Relaxed structures: CaZrO3/Ca0.5Pb0.5SnO3 on SrTiO3(001)

Each layer is strained to the substrate's lattice, and an alloy is one ordered cell. In a superlattice, the layers' middles were held while the interfaces relaxed.

A superlattice of the two layers (Ca18O72Pb6Sn11Zr13), relaxed in r2SCAN:
120
Lattice="5.524 0 0 0 5.524 0 0 0 49.2106" pbc="T T T"
O 4.463 3.813 0.238
O 3.769 0.972 0.39
Pb 5.512 2.636 2.047
O 2.431 2.941 2.077
Ca 2.798 5.306 2.132
O 0.478 5.487 2.051
O 3.834 1.067 3.788
O 4.409 3.891 3.811
Sn 0.011 0 4.12
Sn 2.766 2.761 4.126
O 1.133 1.629 4.428
O 1.716 4.465 4.48
O 5.066 0.022 6.185
Ca 2.731 0.206 6.187
O 3.114 2.57 6.188
Pb 0.02 2.892 6.186
O 1.705 4.46 7.891
O 1.12 1.638 7.959
Sn 0 0 8.246
Sn 2.762 2.762 8.246
O 4.404 3.886 8.533
O 3.819 1.064 8.602
Pb 5.507 2.631 10.308
O 2.415 2.96 10.308
Ca 2.797 5.321 10.308
O 0.461 5.494 10.308
O 3.819 1.064 12.014
O 4.404 3.886 12.083
Sn 0 0 12.37
Sn 2.762 2.762 12.37
O 1.12 1.638 12.657
O 1.705 4.46 12.725
O 5.063 0.03 14.431
Ca 2.727 0.203 14.431
O 3.109 2.564 14.431
Pb 0.017 2.893 14.431
O 1.702 4.457 16.134
O 1.117 1.634 16.196
Sn 2.759 2.758 16.484
Sn 5.52 5.522 16.484
O 3.816 1.061 16.836
O 4.398 3.886 16.775
Pb 5.501 2.627 18.538
O 2.405 2.948 18.537
Ca 2.789 5.309 18.53
O 0.456 5.496 18.538
O 3.803 1.052 20.232
O 4.387 3.887 20.302
Sn 2.755 2.755 20.594
Sn 5.513 5.515 20.592
O 1.108 1.632 20.897
O 1.692 4.45 20.922
O 5.081 0.065 22.645
Ca 2.759 0.195 22.553
O 3.079 2.558 22.648
Pb 0.007 2.843 22.661
O 1.822 4.599 24.323
O 0.988 1.801 24.542
Zr 2.744 2.786 24.78
Zr 0.041 5.506 24.753
O 3.864 1.13 25.159
O 4.436 3.891 25.237
Ca 2.843 5.295 26.737
O 0.568 0.183 26.782
Ca 5.477 2.488 26.763
O 2.208 3.006 26.788
O 3.831 1.068 28.334
O 4.488 3.815 28.364
Zr 0.004 0 28.819
Zr 2.778 2.775 28.823
O 1.08 1.691 29.274
O 1.701 4.453 29.301
Ca 0.072 3.03 30.84
Ca 2.699 0.271 30.853
O 3.343 2.55 30.852
O 4.95 5.317 30.85
O 1.058 1.7 32.418
O 1.704 4.462 32.418
Zr 0 0 32.883
Zr 2.762 2.762 32.883
O 3.82 1.062 33.347
O 4.466 3.824 33.347
O 0.568 0.21 34.924
Ca 5.463 2.498 34.924
O 2.194 2.972 34.924
Ca 2.823 5.26 34.924
O 3.82 1.062 36.5
O 4.466 3.824 36.5
Zr 0 0 36.965
Zr 2.762 2.762 36.965
O 1.058 1.7 37.429
O 1.704 4.462 37.429
Ca 2.701 0.264 39.006
O 3.33 2.552 39.006
Ca 0.061 3.026 39.006
O 4.956 5.314 39.006
O 1.058 1.696 40.577
O 1.699 4.459 40.578
Zr 5.523 0 41.047
Zr 2.758 2.761 41.043
O 3.82 1.065 41.512
O 4.457 3.828 41.52
O 0.57 0.21 43.088
Ca 5.445 2.496 43.1
O 2.18 2.972 43.084
Ca 2.826 5.255 43.088
O 3.823 1.074 44.646
O 4.447 3.833 44.679
Zr 0.002 0.001 45.126
Zr 2.738 2.75 45.111
O 1.024 1.726 45.579
O 1.714 4.476 45.586
Ca 2.696 0.218 47.21
O 3.288 2.526 47.164
Ca 0.03 3.025 47.196
O 4.97 5.34 47.162
O 1.059 1.627 48.773
O 1.624 4.393 48.782
Zr 2.766 2.733 49.172
Sn 5.494 5.519 49.186
